Relaxed structures from a DFT study of the 180° domain wall on (10-10) in wurtzite Zn0.917Ca0.083O

They can include metastable forms and reference structures, such as a clean host or a free molecule. Learned potentials proposed many of the starting structures, and made any amorphous part.

The alloy with the wall at one place (Ca9O108Zn99), relaxed in r2SCAN+rVV10:
216
Lattice="10.4359 0 0 0 9.8063 0 0.0901 1.646 25.5921" pbc="T T T"
Ca 0.026 8.908 0.927
O 2.788 8.87 0.933
O 2.971 2.395 0.995
Zn 5.007 2.393 1.003
O 8.185 2.36 1.02
Zn 10.215 2.394 1.032
Zn 5.032 5.603 0.98
O 8.21 5.628 0.987
Zn 10.22 5.593 1.042
Zn 4.925 8.89 1.003
O 8.165 8.896 0.973
O 3.048 5.631 1.17
O 5.573 0.726 1.834
Zn 7.561 0.705 1.871
Zn 2.43 0.758 1.906
O 5.634 3.992 1.915
Zn 7.606 4 1.904
O 5.588 7.263 1.855
Zn 7.578 7.277 1.878
O 0.377 3.99 1.972
Zn 2.361 4.008 1.951
Zn 2.427 7.231 2.026
O 0.467 0.92 2.075
O 0.462 7.085 2.057
O 3.089 0.514 3.72
Zn 5.049 0.696 3.728
Zn 5.001 7.233 3.741
O 8.143 0.75 3.77
Zn 5.008 4.028 3.788
O 8.156 3.996 3.794
Zn 10.134 3.999 3.849
O 3.054 4.118 3.771
O 8.217 7.23 3.76
Zn 10.109 0.773 3.856
Zn 10.182 7.206 3.867
O 3.026 7.278 3.889
O 5.721 8.865 4.506
O 5.508 2.348 4.746
Zn 7.532 2.369 4.72
Zn 2.354 5.647 4.734
O 5.601 5.642 4.744
Zn 7.575 5.633 4.715
Zn 2.251 8.868 4.716
Zn 7.663 8.879 4.682
Ca 2.401 2.308 4.777
O 0.197 2.381 4.827
O 0.379 5.595 4.801
O 0.275 8.905 4.757
O 8.154 2.39 6.589
O 2.969 5.63 6.62
Zn 4.956 5.587 6.624
O 8.226 5.605 6.57
O 2.748 8.928 6.625
Ca 4.962 8.892 6.56
O 8.149 8.896 6.622
Zn 5.002 2.407 6.697
Zn 10.128 2.376 6.722
Zn 10.198 5.613 6.681
Zn 10.171 8.911 6.689
O 3.039 2.361 6.873
Zn 7.607 0.771 7.522
Zn 7.607 4.016 7.522
Zn 2.331 7.246 7.511
Zn 7.61 7.201 7.5
O 0.304 0.74 7.629
Zn 2.346 0.728 7.641
O 5.602 0.842 7.634
O 0.354 3.995 7.604
Zn 2.397 4.035 7.59
O 5.592 4.023 7.575
O 5.593 7.117 7.611
O 0.304 7.26 7.595
O 7.658 7.097 9.438
O 7.657 0.888 9.461
Zn 5.648 4.014 9.545
O 7.674 4.004 9.487
O 2.453 4.053 9.538
O 2.52 7.255 9.474
Zn 0.467 0.735 9.611
O 2.509 0.717 9.605
Zn 5.641 0.802 9.577
Zn 0.44 4.011 9.575
Zn 5.646 7.183 9.552
Zn 0.489 7.261 9.57
Zn 3.066 2.426 10.409
Zn 8.306 2.425 10.406
Zn 8.322 5.578 10.408
Zn 3.149 8.849 10.419
O 5.046 2.409 10.499
O 10.282 2.376 10.466
O 5.033 5.603 10.505
O 10.303 5.644 10.491
Zn 3.057 5.651 10.469
O 5.191 8.891 10.489
Ca 8.197 8.89 10.507
O 10.4 8.89 10.486
O 2.379 2.574 12.237
O 2.446 8.72 12.244
Zn 0.434 2.43 12.346
Zn 5.767 2.396 12.339
O 7.748 2.382 12.306
O 2.445 5.641 12.346
O 7.683 5.613 12.277
Zn 0.48 5.632 12.373
Zn 5.707 5.624 12.353
Zn 0.491 8.847 12.371
Zn 5.725 8.897 12.442
O 7.69 8.902 12.657
Zn 3.104 4.049 13.27
O 5.087 3.995 13.285
Zn 8.287 4.02 13.27
O 10.262 4.027 13.312
Zn 3.088 7.219 13.289
O 5.059 7.245 13.269
Zn 8.309 7.159 13.309
O 10.293 7.248 13.334
O 10.408 10.543 13.315
Ca 2.993 10.566 13.274
O 5.196 10.579 13.268
Zn 8.373 10.619 13.323
O 7.675 4.014 15.126
O 7.572 6.996 15.089
Zn 5.726 10.625 15.15
O 7.685 10.754 15.14
Zn 0.485 4.008 15.167
O 2.464 4.002 15.151
Zn 5.707 3.989 15.158
Zn 5.629 7.196 15.153
Zn 0.55 7.254 15.192
O 2.533 7.275 15.192
Zn 0.492 10.551 15.261
O 2.451 10.547 15.396
Ca 8.213 8.833 16.049
O 5.167 8.928 16.044
O 5.055 2.392 16.122
O 10.316 2.399 16.145
Zn 8.334 2.478 16.128
Zn 3.076 5.611 16.122
O 5.042 5.578 16.101
Zn 8.315 5.557 16.14
O 10.302 5.636 16.11
O 10.429 8.876 16.14
Zn 3.083 2.416 16.156
Zn 3.15 8.896 16.163
O 7.615 2.567 17.934
Zn 5.721 5.624 17.943
Zn 0.55 2.398 18.011
O 2.527 2.413 18.034
Zn 5.659 2.434 17.994
Zn 0.462 5.621 17.987
O 2.434 5.612 17.983
O 7.704 5.661 18.019
Zn 0.583 8.916 18.011
O 2.561 8.92 18.042
Zn 5.628 8.9 17.978
O 7.573 8.763 18.137
O 4.975 7.236 18.737
O 10.279 4.005 18.931
Zn 3.033 7.231 18.918
O 10.371 7.274 18.931
Zn 3.141 10.579 18.936
O 10.46 10.555 18.925
Zn 3.12 4.041 18.952
O 5.096 4.049 18.985
Zn 8.298 4.062 18.98
Zn 8.386 7.237 19
O 5.163 10.57 18.983
Ca 8.246 10.603 19.067
Zn 0.476 4.01 20.796
O 2.444 3.984 20.787
Zn 0.522 7.249 20.823
Ca 5.649 7.28 20.823
Zn 0.533 10.569 20.824
O 2.501 10.602 20.793
Zn 5.708 3.97 20.868
O 7.699 3.991 20.87
O 2.544 7.255 20.853
O 7.864 7.252 20.895
Zn 5.642 10.591 20.938
O 7.598 10.547 21.155
O 10.28 2.392 21.718
O 10.317 8.904 21.674
Zn 3.046 8.976 21.736
Zn 3.073 2.404 21.776
O 5.041 2.406 21.834
Zn 3.072 5.553 21.772
Zn 8.359 5.605 21.81
O 10.332 5.629 21.766
Zn 8.307 2.398 21.898
O 5.033 5.48 21.902
Zn 8.344 8.89 21.862
O 4.994 9.051 21.926
O 2.352 9.108 23.543
Zn 0.472 2.41 23.596
O 2.374 5.432 23.577
Zn 0.402 8.939 23.566
O 2.448 2.393 23.653
Zn 5.667 2.383 23.706
O 7.639 2.408 23.744
Zn 0.424 5.566 23.665
Zn 5.737 5.613 23.727
O 7.742 5.634 23.697
Zn 5.717 8.927 23.747
O 7.705 8.868 23.735
O 10.209 10.577 24.346
Zn 3.077 10.586 24.53
Zn 3.084 3.968 24.604
O 5.108 4.005 24.639
O 10.298 3.969 24.637
Ca 2.878 7.283 24.603
O 5.173 7.26 24.609
Zn 8.338 7.256 24.619
O 10.46 7.278 24.62
O 5.079 10.559 24.638
Zn 8.235 10.555 24.599
Zn 8.27 4.002 24.652

The alloy with the wall at one place (Ca9O108Zn99), relaxed in r2SCAN+rVV10:
216
Lattice="10.4359 0 0 0 9.8063 0 0.0901 1.646 25.5921" pbc="T T T"
Ca 0.044 8.903 0.926
O 2.808 8.868 0.944
O 2.992 2.392 1.008
Zn 5.026 2.387 1.016
O 8.2 2.357 1.02
Zn 10.231 2.392 1.027
Zn 5.051 5.603 0.994
O 8.225 5.627 0.989
Zn 10.235 5.59 1.039
Zn 4.941 8.888 1.014
O 8.182 8.893 0.977
O 3.069 5.629 1.182
O 5.595 0.722 1.85
Zn 7.584 0.703 1.877
Zn 2.447 0.756 1.919
O 5.654 3.99 1.927
Zn 7.625 3.998 1.907
O 5.609 7.264 1.872
Zn 7.599 7.276 1.886
O 0.4 3.989 1.963
Zn 2.385 4.005 1.967
Zn 2.447 7.229 2.038
O 0.484 0.918 2.067
O 0.482 7.08 2.053
O 3.112 0.515 3.728
Zn 5.07 0.689 3.744
O 8.173 0.745 3.775
Zn 5.037 4.028 3.803
O 8.184 3.996 3.793
Zn 10.164 4 3.837
O 3.084 4.115 3.784
Zn 5.024 7.235 3.76
O 8.245 7.232 3.766
Zn 10.142 0.771 3.851
Zn 10.214 7.204 3.865
O 3.051 7.274 3.898
O 5.739 8.864 4.544
Zn 7.563 2.368 4.723
Zn 7.609 5.632 4.724
O 0.319 8.904 4.746
Zn 7.686 8.877 4.691
Ca 2.445 2.306 4.803
O 5.538 2.343 4.762
O 0.237 2.385 4.813
O 0.417 5.591 4.795
Zn 2.397 5.645 4.761
O 5.632 5.643 4.761
Zn 2.305 8.865 4.751
O 8.184 2.398 6.588
O 3.011 5.628 6.643
Zn 4.997 5.593 6.638
O 8.261 5.599 6.572
O 2.824 8.927 6.648
Ca 5.047 8.894 6.62
O 8.163 8.895 6.631
Zn 5.05 2.399 6.711
Zn 10.153 2.39 6.692
Zn 10.229 5.604 6.66
Zn 10.183 8.908 6.654
O 3.088 2.355 6.896
Zn 7.649 7.187 7.546
Zn 2.34 7.25 7.548
O 0.363 0.739 7.58
Zn 7.65 0.785 7.564
O 0.411 3.994 7.62
Zn 2.394 4.028 7.629
O 5.657 4.023 7.597
Zn 7.626 4.019 7.558
O 0.367 7.266 7.565
Zn 2.341 0.725 7.671
O 5.695 0.866 7.711
O 5.686 7.091 7.679
O 8.335 0.898 9.376
O 8.261 4.009 9.422
O 8.322 7.092 9.364
O 2.966 7.258 9.416
O 2.949 0.717 9.55
Zn 4.944 0.767 9.515
Zn 10.284 0.784 9.486
Zn 5.015 4.015 9.456
Zn 10.232 4.011 9.504
O 3.043 4.057 9.47
Zn 4.956 7.224 9.49
Zn 10.271 7.211 9.462
Zn 7.619 2.415 10.345
O 0.426 2.393 10.449
Zn 2.399 2.439 10.373
O 5.646 2.39 10.392
O 0.448 5.623 10.438
Zn 2.422 5.648 10.426
O 5.617 5.621 10.437
Zn 7.589 5.589 10.354
Zn 2.299 8.846 10.379
O 5.53 8.897 10.357
Ca 7.752 8.897 10.447
O 0.274 8.895 10.464
O 8.217 2.362 12.24
Zn 5.053 2.476 12.249
O 3.096 2.608 12.176
O 8.26 5.638 12.217
O 3.021 8.704 12.172
Zn 4.985 8.83 12.227
Zn 10.216 2.341 12.331
O 3.027 5.633 12.298
Zn 4.999 5.611 12.312
Zn 10.24 5.653 12.307
Zn 10.255 8.927 12.448
O 8.267 8.926 12.618
O 0.335 4.002 13.234
O 5.684 4.025 13.219
Zn 7.709 4.021 13.172
Zn 2.368 4.052 13.209
Zn 2.44 7.22 13.234
Zn 7.614 7.179 13.211
O 5.585 7.259 13.186
O 5.376 10.546 13.19
Zn 7.517 10.626 13.206
O 0.408 7.248 13.272
O 0.417 10.574 13.292
Ca 2.717 10.566 13.259
O 7.743 4.028 15.131
O 7.566 7.034 15.131
O 7.525 10.774 15.128
Zn 0.386 3.996 15.206
O 2.415 4.006 15.184
Zn 5.722 3.998 15.184
Zn 0.522 7.245 15.248
Zn 5.572 7.21 15.166
O 2.55 7.266 15.21
Zn 5.548 10.615 15.195
Zn 0.53 10.563 15.262
O 2.514 10.556 15.442
Ca 8.237 8.893 15.982
O 5.025 2.435 16.134
Zn 8.296 2.447 16.096
Zn 3.066 5.599 16.117
O 5.034 5.578 16.096
Zn 8.3 5.586 16.145
O 10.286 5.638 16.134
O 5.114 8.911 16.062
O 10.449 8.895 16.141
O 10.281 2.366 16.158
Zn 3.055 2.453 16.181
Zn 3.11 8.874 16.195
O 7.609 2.559 17.922
Zn 5.712 5.623 17.946
Zn 0.534 2.389 18.023
Zn 5.655 2.434 18.004
Zn 0.467 5.616 18.009
O 2.437 5.61 17.992
O 7.691 5.655 18.028
Zn 0.567 8.917 18.031
Zn 5.645 8.89 17.977
O 2.509 2.412 18.062
O 7.59 8.765 18.082
O 2.541 8.913 18.077
O 4.979 7.237 18.744
O 10.273 4.001 18.938
Zn 3.035 7.225 18.932
O 10.363 7.269 18.937
Zn 3.141 10.575 18.945
O 10.441 10.552 18.939
Zn 3.114 4.04 18.968
O 5.09 4.048 18.993
Zn 8.291 4.052 18.973
Zn 8.375 7.243 18.981
O 5.166 10.563 18.983
Ca 8.229 10.595 19.061
Zn 0.473 4.007 20.803
O 2.442 3.982 20.803
Zn 0.522 7.247 20.826
Ca 5.647 7.274 20.833
Zn 0.532 10.567 20.832
O 2.501 10.599 20.805
Zn 5.71 3.967 20.875
O 7.701 3.987 20.868
O 2.546 7.25 20.867
O 7.862 7.256 20.884
Zn 5.641 10.587 20.943
O 7.598 10.543 21.154
O 10.282 2.39 21.725
O 10.321 8.9 21.68
Zn 3.047 8.973 21.746
Zn 3.075 2.401 21.786
O 5.043 2.403 21.84
Zn 3.075 5.549 21.787
Zn 8.359 5.608 21.802
O 10.332 5.628 21.769
Zn 8.309 2.395 21.897
O 5.037 5.475 21.914
Zn 8.348 8.888 21.862
O 4.996 9.048 21.934
Zn 0.481 2.408 23.6
O 2.382 5.43 23.593
Zn 0.411 8.936 23.57
O 2.361 9.105 23.556
O 2.458 2.391 23.666
Zn 5.675 2.38 23.712
O 7.647 2.405 23.746
Zn 0.431 5.565 23.666
Zn 5.746 5.61 23.738
O 7.75 5.633 23.695
O 7.714 8.866 23.737
Zn 5.726 8.925 23.754
O 10.218 10.575 24.348
Zn 3.09 10.583 24.541
Zn 3.096 3.966 24.618
O 10.306 3.968 24.636
Ca 2.891 7.281 24.617
O 5.188 7.258 24.621
Zn 8.346 7.253 24.62
O 10.467 7.275 24.62
O 5.092 10.557 24.648
Zn 8.245 10.553 24.602
O 5.121 4.002 24.65
Zn 8.279 4.001 24.651

The alloy with the wall at one place (Ca9O108Zn99), relaxed in r2SCAN+rVV10:
216
Lattice="10.4359 0 0 0 9.8063 0 0.0901 1.646 25.5921" pbc="T T T"
Ca 0.038 8.903 0.919
O 2.8 8.868 0.942
O 2.982 2.392 1.002
Zn 5.015 2.388 1.012
O 8.197 2.357 1.03
Zn 10.228 2.392 1.027
Zn 5.042 5.603 0.995
O 8.218 5.627 0.995
Zn 10.228 5.591 1.038
Zn 4.932 8.889 1.013
O 8.177 8.894 0.981
O 3.06 5.629 1.18
O 5.588 0.723 1.849
Zn 7.577 0.701 1.882
Zn 2.442 0.756 1.919
O 5.646 3.988 1.927
Zn 7.618 3.998 1.91
O 5.602 7.264 1.872
Zn 7.593 7.276 1.888
O 0.397 3.99 1.959
Zn 2.381 4.005 1.967
O 0.476 7.082 2.048
Zn 2.441 7.23 2.038
O 0.479 0.915 2.062
O 3.109 0.517 3.727
Zn 5.067 0.69 3.745
O 8.171 0.745 3.778
Zn 10.141 0.771 3.848
Zn 5.035 4.027 3.806
O 8.182 3.997 3.794
Zn 10.162 4 3.833
O 3.083 4.114 3.783
Zn 5.021 7.237 3.762
O 8.243 7.234 3.767
Zn 10.212 7.207 3.861
O 3.049 7.275 3.896
O 5.736 8.865 4.546
Zn 7.561 2.369 4.723
Zn 7.608 5.633 4.723
O 0.321 8.904 4.743
Zn 7.685 8.878 4.693
Ca 2.447 2.307 4.809
O 5.536 2.343 4.767
O 0.24 2.386 4.805
O 0.418 5.592 4.786
Zn 2.399 5.645 4.762
O 5.631 5.644 4.763
Zn 2.307 8.866 4.753
O 8.188 2.402 6.584
O 3.016 5.63 6.643
Zn 5.002 5.595 6.644
O 8.266 5.6 6.568
O 2.832 8.929 6.649
Ca 5.056 8.898 6.627
O 8.164 8.898 6.633
Zn 10.185 8.909 6.65
Zn 5.057 2.399 6.721
Zn 10.157 2.392 6.684
Zn 10.234 5.606 6.651
O 3.095 2.355 6.901
Zn 7.657 7.185 7.545
Zn 2.346 7.253 7.549
O 0.369 0.741 7.57
Zn 7.661 0.792 7.565
O 0.422 3.996 7.605
Zn 2.405 4.03 7.633
O 5.661 4.026 7.605
Zn 7.63 4.021 7.557
O 0.374 7.266 7.553
Zn 2.346 0.726 7.674
O 5.705 0.866 7.725
O 5.694 7.093 7.687
O 8.351 0.909 9.375
O 8.269 4.009 9.416
O 8.335 7.093 9.361
O 2.975 7.254 9.416
Zn 4.946 0.771 9.527
Zn 10.299 0.785 9.478
Zn 5.029 4.019 9.47
Zn 10.24 4.013 9.483
O 3.057 4.062 9.473
Zn 4.961 7.222 9.498
Zn 10.284 7.216 9.452
O 2.954 0.722 9.551
Zn 7.62 2.42 10.35
O 0.448 2.402 10.431
Zn 2.425 2.447 10.381
O 5.648 2.392 10.406
O 0.458 5.621 10.423
Zn 2.433 5.649 10.436
O 5.635 5.628 10.448
Zn 7.611 5.59 10.359
Zn 2.346 8.842 10.393
O 0.318 8.896 10.435
O 5.503 8.895 10.382
Ca 7.716 8.904 10.414
O 8.196 2.381 12.24
O 3.124 2.585 12.191
O 8.261 5.624 12.219
O 3.063 8.72 12.198
Zn 5.079 2.443 12.278
Zn 10.178 2.385 12.281
O 3.055 5.641 12.3
Zn 5.027 5.626 12.318
Zn 10.236 5.638 12.283
Zn 5.024 8.846 12.279
Zn 10.211 8.904 12.376
O 8.243 8.907 12.559
O 0.4 4.002 13.226
O 5.695 4.026 13.249
Zn 7.669 4.025 13.208
Zn 2.376 4.053 13.214
Zn 2.425 7.224 13.242
Zn 7.615 7.178 13.244
O 0.454 7.256 13.213
O 5.529 10.545 13.227
O 0.322 10.573 13.225
Ca 2.526 10.569 13.218
O 5.639 7.253 13.258
Zn 7.56 10.613 13.258
O 8.364 6.998 15.016
O 8.277 0.973 15.062
O 3.035 4.009 15.089
Zn 5.018 4.011 15.09
O 8.281 4.013 15.074
Zn 10.251 3.992 15.127
Zn 10.311 7.191 15.089
O 3 7.284 15.145
Zn 5.005 7.275 15.146
Zn 10.244 10.641 15.113
Zn 5.036 10.526 15.179
O 3.064 10.516 15.345
O 5.546 2.39 16.049
Zn 7.584 2.476 16.023
O 0.452 5.602 16.043
Zn 2.469 5.617 16.042
O 5.617 5.622 16.015
O 5.631 8.895 16.015
Ca 7.914 8.855 16.042
O 0.475 2.4 16.059
Zn 2.511 2.409 16.084
Zn 7.656 5.562 16.063
O 0.232 8.91 16.055
Zn 2.375 8.881 16.09
Zn 0.517 2.399 18.033
O 2.55 2.396 18.043
Zn 5.577 2.427 18.025
O 7.579 2.576 17.956
Zn 0.434 5.613 18.005
O 2.454 5.61 18.012
Zn 5.626 5.631 17.977
O 7.667 5.672 18.036
O 2.436 8.918 18.045
Zn 5.626 8.903 17.97
Zn 0.431 8.918 18.059
O 7.603 8.781 18.207
O 4.937 7.266 18.732
O 10.257 4.002 18.929
O 10.333 7.249 18.939
Zn 2.996 7.256 18.901
Zn 3.111 10.545 18.914
O 10.408 10.578 18.939
Zn 3.088 4.029 18.958
O 5.065 4.05 18.999
Zn 8.27 4.073 18.96
Zn 8.348 7.218 19.027
O 5.132 10.552 18.988
Ca 8.203 10.643 19.102
Zn 0.455 4.005 20.802
O 2.421 3.976 20.798
Zn 0.511 7.241 20.832
Ca 5.623 7.284 20.821
Zn 0.52 10.567 20.836
O 2.484 10.592 20.788
Zn 5.702 3.969 20.88
O 7.69 3.983 20.869
O 7.835 7.24 20.925
O 2.529 7.253 20.854
Zn 5.615 10.583 20.95
O 7.567 10.545 21.191
O 10.263 2.388 21.722
O 10.301 8.899 21.67
Zn 3.026 8.971 21.744
Zn 3.057 2.394 21.776
O 5.024 2.405 21.838
Zn 3.058 5.549 21.772
Zn 8.341 5.593 21.823
O 10.316 5.624 21.769
Zn 8.291 2.397 21.913
O 5.021 5.481 21.906
Zn 8.325 8.884 21.87
O 4.973 9.044 21.94
Zn 0.469 2.406 23.598
O 2.372 5.431 23.583
Zn 0.392 8.933 23.565
O 2.342 9.104 23.554
O 2.444 2.388 23.659
Zn 5.659 2.38 23.711
Zn 0.421 5.562 23.666
Zn 5.729 5.612 23.732
O 7.733 5.627 23.711
O 7.7 8.864 23.749
O 7.63 2.407 23.759
Zn 5.713 8.922 23.756
O 10.201 10.573 24.341
Zn 3.077 10.582 24.538
Zn 3.082 3.965 24.611
O 5.106 4.003 24.646
O 10.295 3.966 24.634
Ca 2.878 7.28 24.615
O 5.174 7.257 24.621
Zn 8.331 7.25 24.626
O 10.453 7.273 24.617
O 5.078 10.556 24.646
Zn 8.23 10.552 24.607
Zn 8.266 3.998 24.665
